Relaxed point defects in HfSn2O6 (Pmn21)

Each is one defect in a periodic cell, named by the atoms that it adds and removes. Nearby atoms may have rearranged, and its site needn't be the most stable one. Unless it was free, the lattice is the bulk crystal's, which may come from another functional.

O in place of one Sn atom (Hf12O73Sn23, charge +2), loosely relaxed in r2SCAN:
108
Lattice="0 0 9.5793 9.6177 0 0 0 14.3625 0" pbc="T T T"
Sn 0.003 8.369 -0.001
Sn 6.413 8.37 0.003
Hf 3.204 13.147 0.023
Hf 6.405 13.146 0.013
Hf 9.613 13.139 0.006
O 8.194 2.529 0.649
O 4.821 2.698 0.894
O 1.604 7.445 0.919
O 4.814 7.426 0.92
O 8.017 7.441 0.918
O 1.726 2.554 0.954
O 1.597 12.226 0.956
O 4.811 12.225 0.96
O 8.011 12.236 0.969
O 3.231 0.26 1.501
O 6.443 0.315 1.454
O 9.617 0.262 1.488
O 0.012 5.037 1.537
O 6.427 5.009 1.486
O 3.205 5.062 1.481
O 0 9.828 1.462
O 3.202 9.82 1.46
O 6.416 9.821 1.463
Hf 1.604 1.209 2.41
Hf 4.824 1.239 2.381
Sn 1.589 5.991 2.389
Sn 4.814 5.986 2.397
Sn 8.041 5.984 2.378
Sn 1.599 10.746 2.391
Sn 4.805 10.734 2.382
Sn 8.02 10.744 2.39
Hf 8.039 1.079 2.508
O 6.467 2.174 3.296
O 3.202 6.916 3.315
O 6.428 6.912 3.301
O 0.004 6.96 3.335
O 3.207 11.686 3.325
O 6.411 11.67 3.333
O 3.225 2.126 3.371
O 9.6 2.128 3.354
O -0.001 11.69 3.356
O 1.602 4.531 3.868
O 4.81 4.534 3.857
O 8.022 4.549 3.877
O 1.606 9.318 3.87
O 4.808 9.301 3.854
O 8.017 9.316 3.867
O 1.589 14.072 3.9
O 4.831 14.085 3.859
O 8.017 14.06 3.912
Sn 3.206 3.61 4.795
Sn 6.415 3.616 4.784
Sn 9.615 3.61 4.795
Sn 0.002 8.388 4.8
Sn 3.205 8.372 4.781
Sn 6.415 8.377 4.771
Hf 0.028 13.111 4.848
Hf 6.38 13.082 4.805
Hf 3.211 13.154 4.758
O 4.816 2.673 5.728
O 1.604 7.449 5.714
O 4.817 7.446 5.691
O 8.009 7.458 5.714
O 4.788 12.219 5.745
O 1.585 2.681 5.765
O 8.017 2.662 5.753
O 1.624 12.233 5.768
O 8.012 12.242 5.778
O 6.354 0.263 6.249
O 3.205 5.085 6.222
O 6.406 5.068 6.246
O 6.409 9.833 6.242
O 3.189 0.295 6.269
O 9.616 0.337 6.317
O 9.611 5.064 6.252
O 0.001 9.84 6.253
O 3.207 9.817 6.254
Hf 7.907 1.108 7.126
Hf 1.67 1.179 7.179
Hf 4.788 1.234 7.227
Sn 1.599 6.007 7.185
Sn 4.801 6.015 7.161
Sn 8.021 6.007 7.168
Sn 1.611 10.741 7.195
Sn 4.804 10.74 7.191
Sn 8.01 10.741 7.195
O 6.414 2.14 8.131
O 3.198 2.155 8.125
O 6.407 6.926 8.102
O 3.216 6.965 8.076
O 9.614 6.957 8.079
O 0.003 11.682 8.126
O 3.209 11.682 8.135
O 6.405 11.682 8.128
O 9.461 2.105 8.391
O 1.651 4.563 8.573
O 4.75 4.567 8.614
O 7.917 4.607 8.647
O 8.003 14.053 8.631
O 1.604 9.305 8.662
O 4.815 9.302 8.663
O 8.014 9.304 8.66
O 1.598 14.103 8.667
O 4.801 14.091 8.662
O 9.259 2.964 9.47
Sn 6.349 3.694 9.495
Sn 3.124 3.652 9.568
Sn 3.209 8.367 9.578

O in place of one Sn atom (Hf12O73Sn23, charge -2), loosely relaxed in r2SCAN:
108
Lattice="0 0 9.5793 9.6177 0 0 0 14.3625 0" pbc="T T T"
Hf 6.412 13.143 0.025
Hf 0.006 13.176 0.006
Hf 3.206 13.158 0.015
Sn 6.389 3.53 0.067
O 1.606 7.421 0.883
O 4.809 7.442 0.903
O 8 7.459 0.916
O 1.599 12.189 0.926
O 4.804 12.169 0.923
O 8.029 12.188 0.933
O 1.798 2.623 1.03
O 7.779 2.562 1.028
O 4.768 2.654 0.969
O 9.468 5.121 1.312
O 3.221 0.202 1.507
O 6.378 0.187 1.516
O 9.616 0.247 1.475
O 3.209 5.078 1.457
O 6.367 5.074 1.486
O 0.005 9.787 1.47
O 3.204 9.788 1.464
O 6.413 9.802 1.472
Hf 1.598 1.27 2.341
Sn 1.606 5.965 2.328
Hf 4.8 1.184 2.414
Hf 8.011 1.229 2.367
Sn 4.781 5.992 2.387
Sn 7.938 6.009 2.396
Sn 1.607 10.745 2.387
Sn 4.804 10.742 2.394
Sn 8.021 10.749 2.389
O 3.184 6.921 3.302
O 9.613 6.87 3.251
O 6.376 6.953 3.311
O 6.413 11.648 3.335
O 0.006 11.651 3.328
O 3.205 11.66 3.325
O 3.229 2.075 3.422
O 6.382 2.07 3.421
O 9.606 2.112 3.378
O 1.578 4.522 3.791
O 4.83 4.535 3.849
O 8.004 4.549 3.85
O 1.615 9.274 3.849
O 8.028 9.276 3.839
O 4.798 9.295 3.865
O 1.609 14.038 3.851
O 4.81 14.03 3.862
O 8.009 14.024 3.853
Sn 3.214 3.605 4.769
Sn 6.415 3.581 4.797
Sn 9.614 3.601 4.785
Sn 3.216 8.334 4.802
Sn 0.018 8.357 4.758
Sn 6.409 8.393 4.781
Hf 0.008 13.189 4.784
Hf 3.191 13.179 4.8
Hf 6.422 13.166 4.805
O 1.613 2.725 5.734
O 8.021 2.685 5.729
O 1.595 7.41 5.683
O 4.846 7.421 5.698
O 8.025 7.433 5.653
O 1.604 12.184 5.721
O 4.807 12.194 5.732
O 8.023 12.192 5.727
O 4.809 2.704 5.755
O 3.269 5.138 6.131
O 0.015 0.256 6.236
O 3.208 0.272 6.24
O 6.416 0.26 6.245
O 9.614 5.076 6.242
O 0.003 9.786 6.25
O 6.478 5.026 6.31
O 3.21 9.785 6.262
O 6.422 9.807 6.257
Hf 4.811 1.174 7.166
Hf 8.066 1.242 7.246
Sn 1.652 5.962 7.175
Sn 4.84 5.957 7.193
Sn 8.062 6.049 7.154
Sn 1.604 10.748 7.169
Sn 4.811 10.759 7.174
Sn 8.026 10.759 7.173
Hf 1.562 1.288 7.259
O 3.265 7.007 8.024
O 3.254 2.086 8.132
O 9.605 2.079 8.07
O 6.406 2.161 8.101
O 0.031 6.97 8.06
O 6.442 6.952 8.073
O 0.007 11.675 8.114
O 3.204 11.67 8.113
O 6.42 11.665 8.119
O 1.853 4.575 8.506
O 8.02 9.309 8.645
O 4.821 14.049 8.649
O 4.865 4.54 8.677
O 1.605 9.314 8.657
O 4.823 9.329 8.658
O 1.615 14.062 8.653
O 8 14.051 8.658
O 8.021 4.778 8.913
O 9.272 4.438 9.524
Sn 3.215 8.372 9.547
Sn 3.159 3.587 9.556
Sn 0.001 8.371 9.563
Sn 6.411 8.382 9.565

O in place of one Sn atom (Hf12O73Sn23, charge -4), loosely relaxed in r2SCAN:
108
Lattice="0 0 9.5793 9.6177 0 0 0 14.3625 0" pbc="T T T"
Hf 0.035 13.15 0.031
Hf 3.233 13.16 0.024
Hf 6.444 13.16 0.007
O 8.486 2.045 0.539
O 4.772 2.735 0.923
O 1.615 7.485 0.905
O 4.799 7.491 0.922
O 8.002 7.478 0.907
O 1.644 12.153 0.911
O 4.842 12.18 0.921
O 8.027 12.181 0.93
O 1.835 2.565 1.037
O 7.577 2.932 1.321
O 6.346 5.181 1.413
O 3.259 0.194 1.514
O 6.403 0.247 1.466
O 3.211 5.106 1.457
O 9.601 5.114 1.484
O 0.003 9.804 1.469
O 3.222 9.812 1.473
O 6.429 9.81 1.479
O 0.09 0.087 1.582
Hf 8.059 1.216 2.336
Sn 1.556 5.947 2.33
Sn 8.031 5.942 2.338
Hf 1.619 1.251 2.365
Hf 4.826 1.276 2.354
Sn 4.784 6.018 2.394
Sn 1.612 10.734 2.394
Sn 4.832 10.755 2.398
Sn 8.029 10.755 2.411
O 3.172 6.935 3.306
O 6.426 6.93 3.305
O 9.609 6.963 3.337
O 0.024 11.675 3.325
O 3.221 11.668 3.321
O 6.427 11.689 3.332
O 3.261 2.073 3.42
O 9.616 2.105 3.375
O 6.392 2.026 3.461
O 1.615 4.523 3.845
O 4.823 4.511 3.813
O 8.039 14.038 3.826
O 4.837 14.05 3.833
O 7.994 4.521 3.86
O 1.606 9.32 3.885
O 4.817 9.304 3.859
O 8.023 9.325 3.893
O 1.64 14.065 3.902
Sn 0.005 3.607 4.783
Sn 3.218 3.612 4.771
Sn 6.417 3.584 4.792
Sn 0.001 8.34 4.81
Sn 3.201 8.362 4.78
Sn 6.426 8.355 4.777
Hf 0.022 13.206 4.802
Hf 3.239 13.182 4.775
Hf 6.445 13.241 4.807
O 1.631 2.668 5.691
O 8.002 7.447 5.736
O 1.615 7.46 5.732
O 4.812 7.457 5.676
O 1.628 12.205 5.724
O 4.847 12.216 5.721
O 8.03 12.2 5.709
O 4.813 2.71 5.765
O 8.024 2.71 5.777
O 3.275 0.244 6.235
O 0 5.118 6.179
O 3.219 5.134 6.152
O 6.373 5.117 6.174
O 3.224 9.82 6.247
O 9.597 0.247 6.261
O 6.47 0.301 6.272
O 0.013 9.812 6.254
O 6.42 9.807 6.253
Sn 4.792 6.012 7.147
Hf 1.609 1.224 7.193
Hf 4.843 1.193 7.18
Sn 8.009 5.944 7.202
Sn 1.599 5.971 7.196
Sn 1.617 10.765 7.168
Sn 4.828 10.771 7.159
Sn 8.03 10.763 7.159
Hf 8.113 1.362 7.382
O 0.138 2.132 7.995
O 3.228 7.04 8.021
O 9.603 6.988 8.046
O 3.248 2.1 8.106
O 6.378 6.984 8.059
O 0.014 11.682 8.106
O 3.228 11.689 8.103
O 6.433 11.691 8.101
O 6.368 2.133 8.185
O 7.862 4.535 8.549
O 1.699 4.633 8.59
O 4.719 4.588 8.598
O 4.834 14.044 8.645
O 1.602 9.347 8.658
O 8.017 9.341 8.653
O 4.82 9.364 8.666
O 1.634 14.04 8.654
O 8.053 14.045 8.662
Sn 3.079 3.625 9.538
Sn 6.34 3.741 9.493
Sn 3.209 8.391 9.554
Sn 6.412 8.382 9.561
Sn 9.615 8.358 9.559

O in place of one Sn atom (Hf12O73Sn23, charge +1, atomic moments summing to 0.9 μB), loosely relaxed in r2SCAN:
108
Lattice="0 0 9.5793 9.6177 0 0 0 14.3625 0" pbc="T T T"
Sn 6.412 8.364 0
Hf 3.196 13.146 0.005
Hf 6.398 13.146 0.018
Hf 9.605 13.146 0.012
O 8.069 2.468 0.638
O 1.879 2.378 0.827
O 4.836 2.717 0.885
O 1.595 7.422 0.912
O 4.817 7.428 0.927
O 8.031 7.429 0.915
O 1.598 12.23 0.961
O 4.789 12.236 0.971
O 8.007 12.233 0.973
O 0.009 0.251 1.505
O 3.2 0.324 1.459
O 6.421 0.302 1.472
O 6.43 5.014 1.501
O 3.211 5.052 1.504
O 0.003 9.827 1.462
O 3.195 9.812 1.466
O 6.412 9.815 1.467
O 0.034 4.921 1.568
Hf 4.819 1.285 2.38
Sn 1.637 6.027 2.415
Sn 4.824 5.982 2.399
Sn 8.009 6.013 2.392
Sn 1.597 10.744 2.4
Sn 4.798 10.73 2.384
Sn 8.019 10.735 2.391
Hf 8.035 1.108 2.46
Hf 1.599 1.151 2.507
O -0.001 2.174 3.303
O 6.466 2.182 3.289
O 0.007 6.925 3.311
O 3.23 6.933 3.327
O 6.416 6.931 3.312
O 3.199 11.688 3.337
O 6.408 11.673 3.323
O 3.211 2.121 3.393
O 9.612 11.691 3.36
O 1.597 4.527 3.84
O 8.036 4.545 3.841
O 4.801 14.09 3.848
O 4.812 4.527 3.851
O 1.6 9.303 3.873
O 4.805 9.318 3.871
O 8.029 9.306 3.866
O 1.589 14.051 3.904
O 8.026 14.079 3.901
Sn 3.208 3.625 4.804
Sn 6.418 3.629 4.782
Sn 9.615 3.631 4.801
Sn 0.01 8.361 4.812
Sn 3.202 8.373 4.805
Sn 6.418 8.39 4.779
Hf 3.216 13.136 4.8
Hf 6.378 13.112 4.766
Hf 0.006 13.101 4.865
O 4.82 2.662 5.707
O 8.018 2.654 5.72
O 1.609 7.428 5.723
O 4.822 7.47 5.697
O 8.009 7.453 5.705
O 4.8 12.226 5.747
O 1.578 2.689 5.761
O 1.613 12.223 5.772
O 7.994 12.247 5.772
O 6.347 0.252 6.229
O 3.219 5.087 6.224
O 6.421 5.081 6.232
O 6.412 9.842 6.249
O 0.008 0.335 6.306
O 3.152 0.295 6.28
O 9.61 5.07 6.253
O 3.205 9.833 6.26
O 9.613 9.839 6.257
Hf 7.909 1.11 7.109
Sn 4.814 6.03 7.146
Hf 1.645 1.222 7.221
Hf 4.786 1.227 7.202
Sn 1.604 5.963 7.234
Sn 8.029 6.01 7.183
Sn 1.602 10.734 7.203
Sn 4.807 10.739 7.198
Sn 8.008 10.744 7.202
O 3.224 2.17 8.108
O 6.408 2.152 8.079
O 0.003 6.981 8.067
O 3.229 6.965 8.077
O 6.41 6.957 8.082
O 3.205 11.692 8.128
O 6.4 11.68 8.139
O 9.616 11.686 8.129
O 9.416 2.047 8.37
O 1.632 4.565 8.649
O 4.807 4.594 8.607
O 7.989 14.043 8.629
O 7.933 4.696 8.73
O 1.612 9.315 8.677
O 4.811 9.315 8.675
O 8.011 9.319 8.677
O 1.589 14.097 8.664
O 4.8 14.086 8.658
O 9.183 2.908 9.452
Sn 3.18 3.725 9.512
Sn 6.392 3.684 9.492
Sn 0.004 8.374 9.565
Sn 3.213 8.356 9.577

O in place of one Sn atom (Hf12O73Sn23, charge -1, atomic moments summing to 0.9 μB), loosely relaxed in r2SCAN:
108
Lattice="0 0 9.5793 9.6177 0 0 0 14.3625 0" pbc="T T T"
Sn 3.149 3.568 0.002
O 9.321 4.318 0.021
Hf 6.412 13.15 0.015
Hf 0.003 13.181 -0.001
Hf 3.205 13.159 0.011
Sn 6.37 3.511 0.077
O 1.602 7.407 0.883
O 4.811 7.435 0.9
O 8.012 7.443 0.914
O 1.596 12.2 0.924
O 4.806 12.184 0.925
O 8.025 12.201 0.929
O 1.758 2.641 1.027
O 4.76 2.648 0.977
O 7.811 2.601 1.027
O 9.502 5.083 1.284
O 3.206 5.081 1.449
O 3.214 0.215 1.499
O 6.385 0.213 1.498
O 9.611 0.253 1.47
O 6.379 5.073 1.463
O 0.005 9.795 1.469
O 3.206 9.794 1.461
O 6.413 9.805 1.469
Hf 1.593 1.261 2.34
Hf 4.797 1.164 2.425
Hf 8.012 1.222 2.369
Sn 1.641 5.99 2.364
Sn 4.792 5.988 2.38
Sn 7.935 6.016 2.396
Sn 1.607 10.759 2.382
Sn 4.806 10.754 2.392
Sn 8.019 10.763 2.383
O 9.616 6.862 3.233
O 3.209 6.93 3.309
O 6.376 6.951 3.309
O 0.004 11.654 3.329
O 3.205 11.663 3.328
O 6.413 11.655 3.336
O 3.225 2.081 3.409
O 6.382 2.081 3.404
O 9.606 2.119 3.365
O 1.587 4.536 3.804
O 8.01 4.552 3.835
O 1.617 9.273 3.835
O 8.024 9.277 3.826
O 4.823 4.552 3.864
O 4.802 9.302 3.865
O 1.609 14.043 3.851
O 4.811 14.028 3.863
O 8.004 14.035 3.853
Sn 0.015 8.38 4.741
Sn 3.213 3.591 4.772
Sn 6.416 3.579 4.788
Sn 9.615 3.593 4.779
Sn 3.222 8.357 4.798
Sn 6.406 8.399 4.777
Hf 0.006 13.189 4.78
Hf 3.188 13.177 4.805
Hf 6.422 13.163 4.814
O 8.028 7.435 5.636
O 1.608 2.72 5.727
O 4.812 2.705 5.749
O 8.02 2.69 5.72
O 1.595 7.413 5.657
O 4.841 7.413 5.706
O 1.601 12.191 5.726
O 4.805 12.196 5.737
O 8.023 12.196 5.729
O 0.009 0.26 6.231
O 3.209 0.283 6.242
O 6.41 0.273 6.247
O 3.245 5.085 6.204
O 9.616 5.078 6.235
O 6.482 5.014 6.323
O 0.004 9.785 6.25
O 3.208 9.786 6.266
O 6.423 9.803 6.259
Sn 1.633 6 7.148
Sn 8.065 6.06 7.127
Hf 4.806 1.179 7.166
Hf 8.069 1.244 7.239
Sn 4.842 5.953 7.199
Sn 1.603 10.754 7.172
Sn 4.812 10.757 7.177
Sn 8.026 10.76 7.174
Hf 1.551 1.278 7.25
O 3.246 6.966 8.049
O 3.236 2.126 8.117
O 9.605 2.091 8.064
O 6.409 2.177 8.103
O 6.46 6.905 8.104
O 0.026 6.961 8.067
O 0.005 11.67 8.12
O 3.206 11.665 8.12
O 6.418 11.665 8.12
O 1.742 4.577 8.533
O 1.608 9.301 8.65
O 4.824 9.301 8.642
O 8.018 9.298 8.642
O 1.615 14.067 8.649
O 4.815 14.064 8.649
O 8 14.057 8.649
O 4.834 4.534 8.69
O 8.141 4.733 8.933
Sn 0.003 8.382 9.567
Sn 3.216 8.374 9.554
Sn 6.415 8.38 9.571

O in place of one Sn atom (Hf12O73Sn23, charge -3, atomic moments summing to 0.9 μB), loosely relaxed in r2SCAN:
108
Lattice="0 0 9.5793 9.6177 0 0 0 14.3625 0" pbc="T T T"
Hf 0.039 13.149 0.027
Hf 3.236 13.162 0.019
Hf 6.443 13.156 0.004
O 8.264 1.872 0.432
O 4.827 2.731 0.908
O 1.616 7.477 0.909
O 4.804 7.472 0.92
O 7.998 7.48 0.911
O 1.643 12.168 0.917
O 4.848 12.191 0.924
O 8.031 12.194 0.936
O 1.811 2.535 1.009
O 7.77 2.899 1.192
O 6.371 5.121 1.446
O 3.277 0.196 1.522
O 6.433 0.25 1.484
O 3.208 5.084 1.462
O 9.591 5.099 1.505
O 0.007 9.813 1.467
O 3.224 9.816 1.476
O 6.427 9.819 1.477
O 0.082 0.108 1.6
Sn 1.551 5.948 2.334
Hf 1.643 1.242 2.374
Hf 4.838 1.266 2.354
Sn 4.788 6.006 2.391
Sn 8.041 5.974 2.354
Sn 1.615 10.745 2.395
Sn 4.83 10.763 2.396
Sn 8.03 10.757 2.406
Hf 8.071 1.117 2.47
O 3.175 6.929 3.3
O 6.422 6.932 3.299
O -0.001 6.976 3.343
O 0.022 11.683 3.327
O 3.224 11.688 3.317
O 6.43 11.691 3.336
O 3.274 2.086 3.401
O 6.44 2.072 3.4
O 9.615 2.109 3.359
O 1.618 4.516 3.84
O 4.821 4.511 3.815
O 7.997 4.525 3.851
O 1.609 9.333 3.884
O 4.816 9.316 3.857
O 8.023 9.332 3.887
O 8.039 14.033 3.867
O 1.632 14.06 3.91
O 4.857 14.069 3.857
Sn 0.007 3.625 4.781
Sn 3.217 3.614 4.781
Sn 6.418 3.607 4.791
Sn 0.004 8.361 4.81
Sn 3.2 8.369 4.768
Sn 6.425 8.37 4.769
Hf 0.049 13.162 4.839
Hf 3.241 13.196 4.773
Hf 6.427 13.185 4.844
O 1.621 2.669 5.694
O 4.821 2.693 5.737
O 8.025 2.696 5.742
O 1.614 7.466 5.726
O 4.812 7.47 5.668
O 8.002 7.458 5.728
O 1.643 12.199 5.737
O 4.833 12.21 5.732
O 8.036 12.193 5.731
O 3.254 0.25 6.245
O 3.218 5.135 6.153
O 6.367 5.119 6.183
O 9.612 5.125 6.182
O 9.606 0.247 6.254
O 6.456 0.28 6.272
O 0.016 9.821 6.261
O 3.224 9.818 6.251
O 6.421 9.817 6.253
Sn 4.784 6.035 7.14
Hf 1.598 1.247 7.213
Hf 4.83 1.195 7.174
Sn 1.599 5.981 7.193
Sn 8.003 5.966 7.195
Sn 1.625 10.755 7.183
Sn 4.824 10.758 7.171
Sn 8.031 10.752 7.178
Hf 8.088 1.336 7.315
O 0.087 2.109 8.022
O 3.221 7.046 8.024
O 9.602 6.994 8.045
O 3.248 2.115 8.108
O 6.366 2.161 8.145
O 6.373 6.993 8.06
O 0.019 11.688 8.114
O 3.232 11.69 8.112
O 6.432 11.696 8.103
O 7.863 4.557 8.548
O 1.68 4.624 8.576
O 4.688 4.614 8.598
O 1.602 9.346 8.67
O 8.019 9.339 8.663
O 4.818 9.362 8.678
O 1.633 14.061 8.671
O 4.839 14.064 8.657
O 8.053 14.062 8.669
Sn 6.314 3.789 9.443
Sn 3.063 3.638 9.533
Sn 0.001 8.356 9.568
Sn 3.209 8.387 9.564
Sn 6.41 8.384 9.566

Hf in place of one O atom (Hf13O71Sn24, charge +2), loosely relaxed in r2SCAN:
108
Lattice="0 0 9.5793 9.6177 0 0 0 14.3625 0" pbc="T T T"
Sn 3.211 8.388 0.031
Sn 6.406 8.384 0.033
O 1.639 2.637 0.938
O 7.973 2.635 0.938
O 1.594 12.299 0.909
O 4.808 12.25 0.932
O 8.023 12.297 0.91
O 4.807 2.67 0.953
O 4.807 7.518 1.02
O 1.415 7.627 1.038
O 8.208 7.614 1.052
O 9.617 0.313 1.427
O 9.612 4.895 1.4
O 3.199 5.073 1.438
O 6.406 5.069 1.432
O 3.202 9.918 1.38
O 6.415 9.913 1.382
O 9.616 9.904 1.389
O 3.216 0.28 1.453
O 6.4 0.279 1.453
Hf 1.613 1.187 2.401
Hf 4.808 1.198 2.408
Hf 8.003 1.187 2.401
Sn 1.571 5.818 2.38
Sn 8.035 5.812 2.364
Sn 4.806 5.997 2.415
Sn 4.809 10.758 2.353
Sn 1.664 10.935 2.357
Sn 7.954 10.931 2.357
Hf 0.011 8.316 2.709
O 3.165 6.882 3.325
O 6.459 6.88 3.317
O 0 11.695 3.306
O 3.253 11.703 3.338
O 6.365 11.702 3.337
O -0.001 2.102 3.364
O 3.198 2.124 3.355
O 6.419 2.126 3.355
O 1.618 9.241 3.582
O 8.006 9.239 3.58
O 4.809 4.528 3.849
O 4.811 9.258 3.779
O 1.617 14.044 3.824
O 7.999 14.044 3.824
O 1.599 4.493 3.906
O 8.021 4.499 3.901
O 4.809 14.082 3.865
Sn 6.402 8.367 4.747
Sn 0 3.555 4.817
Sn 3.222 3.588 4.802
Sn 6.396 3.59 4.8
Sn 3.22 8.368 4.752
Hf -0.001 13.196 4.773
Hf 3.222 13.172 4.81
Hf 6.395 13.17 4.81
Sn 9.616 7.98 5.388
O 4.809 2.65 5.71
O 4.811 7.467 5.743
O 1.58 12.24 5.712
O 4.808 12.245 5.746
O 8.036 12.24 5.713
O 1.608 2.697 5.766
O 8.008 2.699 5.764
O 1.869 7.451 5.979
O 7.747 7.453 5.981
O 3.191 9.897 6.128
O 6.427 9.897 6.128
O -0.001 0.308 6.207
O 3.208 0.293 6.234
O 6.407 0.292 6.233
O -0.001 5.13 6.203
O 3.258 5.012 6.297
O 6.36 5.012 6.297
O 9.616 9.759 6.383
Sn 4.809 10.729 7.142
Sn 1.623 10.811 7.148
Sn 7.994 10.81 7.149
Hf 1.616 1.191 7.167
Hf 4.808 1.217 7.184
Hf 7.999 1.189 7.165
Sn 1.669 5.865 7.24
Sn 7.948 5.866 7.241
Sn 4.809 6.021 7.235
O 0 6.954 7.948
O 3.204 2.119 8.126
O 6.413 2.118 8.124
O 9.616 2.059 8.13
O -0.001 11.679 8.124
O 3.227 11.681 8.102
O 6.391 11.679 8.103
O 3.2 6.808 8.302
O 6.419 6.807 8.305
O 4.807 4.502 8.65
O 4.81 9.237 8.584
O 1.68 9.323 8.583
O 7.939 9.319 8.59
O 1.619 14.064 8.596
O 4.809 14.087 8.618
O 7.997 14.065 8.596
O 1.577 4.463 8.664
O 8.037 4.464 8.666
Sn 0.003 8.478 9.268
Hf 9.617 13.224 9.524
Sn 9.615 3.457 9.568
Sn 3.219 3.576 9.573
Sn 6.394 3.572 9.57
Hf 3.227 13.181 9.552
Hf 6.39 13.181 9.554

Hf in place of one O atom (Hf13O71Sn24, charge +4), loosely relaxed in r2SCAN:
108
Lattice="0 0 9.5793 9.6177 0 0 0 14.3625 0" pbc="T T T"
Sn 6.397 3.623 0.018
Hf 6.395 13.124 0.047
O 1.681 7.262 0.787
O 1.581 12.272 0.837
O 1.586 2.703 0.946
O 4.799 2.661 0.929
O 7.996 2.666 0.932
O 4.737 7.431 0.852
O 7.979 7.396 0.861
O 4.735 12.171 0.917
O 8.064 12.165 0.903
O 3.194 0.278 1.437
O 9.597 0.282 1.435
O 6.4 0.226 1.519
O 3.25 4.991 1.497
O 9.543 5.013 1.47
O 6.391 5.065 1.483
O 3.1 9.718 1.505
O 6.374 9.747 1.459
Hf 1.586 1.214 2.341
Sn 1.583 5.674 2.331
Hf 1.682 8.612 2.292
Sn 7.988 10.683 2.342
Hf 4.797 1.209 2.388
Hf 8 1.215 2.392
Sn 4.801 6.026 2.359
Sn 7.991 6.03 2.37
Sn 4.805 10.702 2.366
Sn 1.602 11.821 2.716
O 0.179 7.144 3.113
O 2.997 7.15 3.149
O 6.396 2.179 3.296
O 6.388 6.976 3.26
O 6.415 11.656 3.284
O 0.018 2.096 3.359
O 3.16 2.091 3.357
O 3.393 11.711 3.443
O 9.42 11.688 3.426
O 1.591 13.772 3.642
O 8.047 9.25 3.84
O 1.584 4.517 3.921
O 4.749 4.622 3.865
O 8.048 4.616 3.856
O 4.742 9.271 3.867
O 4.782 14.113 3.888
O 8.026 14.11 3.888
O 1.571 9.474 4.05
Sn 6.399 3.647 4.72
Hf 6.404 13.18 4.723
Sn 3.208 3.557 4.794
Sn 9.583 3.566 4.804
Sn 6.394 8.383 4.761
Sn 9.564 8.359 4.939
Sn 3.236 8.354 4.976
Hf 3.277 13.237 4.955
Hf 9.524 13.224 4.956
O 1.584 2.68 5.732
O 4.825 2.678 5.688
O 7.972 2.67 5.681
O 1.582 7.39 5.686
O 4.831 7.352 5.658
O 7.971 7.371 5.666
O 1.594 12.217 5.683
O 4.833 12.26 5.751
O 7.969 12.252 5.754
O 6.397 0.298 6.229
O 6.421 5.012 6.242
O 6.395 9.833 6.216
O 0.006 0.338 6.271
O 3.173 0.349 6.27
O 3.182 4.999 6.251
O 9.589 5.024 6.265
O 3.212 9.812 6.345
O 9.589 9.814 6.33
Sn 4.817 5.896 7.133
Hf 4.838 1.25 7.178
Hf 7.958 1.245 7.176
Hf 1.589 1.297 7.236
Sn 1.573 5.914 7.164
Sn 7.991 5.959 7.185
Sn 1.588 10.806 7.18
Sn 4.829 10.8 7.177
Sn 7.972 10.78 7.181
O 3.205 6.913 7.938
O 9.605 6.963 8.04
O 3.216 2.15 8.135
O 6.399 2.179 8.119
O 9.578 2.151 8.132
O 6.376 6.911 8.055
O 3.201 11.746 8.058
O 6.4 11.701 8.127
O 9.598 11.731 8.07
O 1.617 9.331 8.634
O 7.93 9.336 8.629
O 4.842 9.356 8.635
O 1.59 14.106 8.604
O 4.851 14.099 8.639
O 7.942 14.1 8.637
O 1.589 4.552 8.694
O 4.795 4.553 8.669
O 7.995 4.558 8.67
Sn 3.257 8.346 9.311
Sn 6.384 8.318 9.546
Sn 9.533 8.426 9.472
Hf 3.236 13.234 9.483
Hf 9.559 13.24 9.481
Sn 3.215 3.588 9.558
Sn 9.576 3.592 9.554
